Relaxed structures: Fm-3m Ca(111) on I4/mmm MoSi2(110)

4 cells of Ca(111) on 3 of MoSi2(110), with [1-10] along [001]; the film is strained by −0.3% and −0.5% in the plane and +0.1% along its normal. The learned potential PET-MAD placed the film on the substrate, for up to three pairs of terminations. DFT then relaxed up to 6 Å on each side of the interface, with the rest of the substrate held and the rest of the film rigid, and the same atoms of each slab alone.

The interface (Ca16Mo18Si36), relaxed in r2SCAN+rVV10:
70
Lattice="-6.7666 3.9146 0 -0.0137 -7.8293 0 0 0 38.4" pbc="T T F"
Si -1.121 -7.18 7.474
Si -5.668 -4.551 7.477
Si -1.153 -4.551 7.477
Si -3.371 -3.265 7.474
Si -3.404 -0.636 7.477
Si -5.622 0.65 7.474
Mo -3.393 -5.867 7.559
Mo -5.644 -1.953 7.559
Mo -1.128 -1.953 7.559
Si -2.278 -6.518 9.703
Si -4.514 -5.224 9.704
Mo -6.779 -3.914 9.745
Mo -2.263 -3.914 9.745
Si -4.529 -2.603 9.703
Si -0.014 -2.603 9.703
Si -6.765 -1.309 9.704
Si -2.249 -1.309 9.704
Mo -4.514 0.001 9.745
Si -1.147 -4.561 11.97
Si -3.382 -3.268 11.97
Mo -5.648 -1.957 11.97
Mo -1.132 -1.957 11.97
Si -3.398 -0.646 11.97
Si -5.633 0.646 11.97
Si -1.117 0.646 11.97
Mo -3.383 1.957 11.97
Si -5.649 3.268 11.97
Si -0.009 -5.22 14.215
Mo -2.264 -3.915 14.211
Si -4.527 -2.606 14.214
Si -0.01 -2.604 14.236
Si -2.248 -1.307 14.243
Mo -4.516 0 14.218
Mo 0 0.001 14.219
Si -2.263 1.307 14.238
Si -4.502 2.6 14.244
Mo -5.661 -1.951 16.422
Si -1.155 -4.557 16.512
Si -3.358 -3.281 16.462
Mo -1.125 -1.952 16.47
Si -3.396 -0.637 16.503
Si -5.644 0.656 16.543
Si -1.133 0.651 16.542
Mo -3.384 1.949 16.473
Si -5.654 3.26 16.504
Si -4.533 -2.607 18.521
Si -4.508 -5.202 18.722
Mo -6.75 -3.897 18.688
Mo -2.287 -3.898 18.674
Si -6.721 -1.336 18.679
Si -2.262 -1.319 18.708
Mo -4.519 -0.039 18.689
Si -0.044 -2.586 18.93
Si -2.301 1.323 18.957
Ca -0.974 -4.667 21.323
Ca -4.481 -2.637 21.285
Ca -1.26 -0.724 21.388
Ca -4.518 1.453 21.392
Ca -5.674 -4.539 24.648
Ca -2.246 -2.657 24.639
Ca -5.593 -0.635 24.631
Ca -2.251 -6.52 24.661
Ca -3.381 -4.559 27.878
Ca -6.764 -2.601 27.878
Ca -3.374 -0.644 27.878
Ca -6.757 1.313 27.878
Ca -1.125 -4.554 31.025
Ca -4.509 -2.596 31.025
Ca -1.119 -0.639 31.025
Ca -4.502 1.318 31.025

The strained slab of Fm-3m Ca(111) alone (Ca16), relaxed in r2SCAN+rVV10:
16
Lattice="-6.7666 3.9146 0 -0.0137 -7.8293 0 0 0 23.04" pbc="T T F"
Ca -1.128 -4.557 6.79
Ca -4.511 -2.6 6.787
Ca -1.121 -0.642 6.787
Ca -4.505 1.315 6.785
Ca -2.262 -6.508 9.914
Ca -5.645 -4.553 9.911
Ca -2.253 -2.594 9.916
Ca -5.636 -0.637 9.914
Ca -3.384 -4.548 13.108
Ca -6.767 -2.59 13.108
Ca -3.377 -0.633 13.108
Ca -6.76 1.324 13.108
Ca -1.129 -4.543 16.255
Ca -4.512 -2.585 16.255
Ca -1.122 -0.628 16.255
Ca -4.505 1.329 16.255
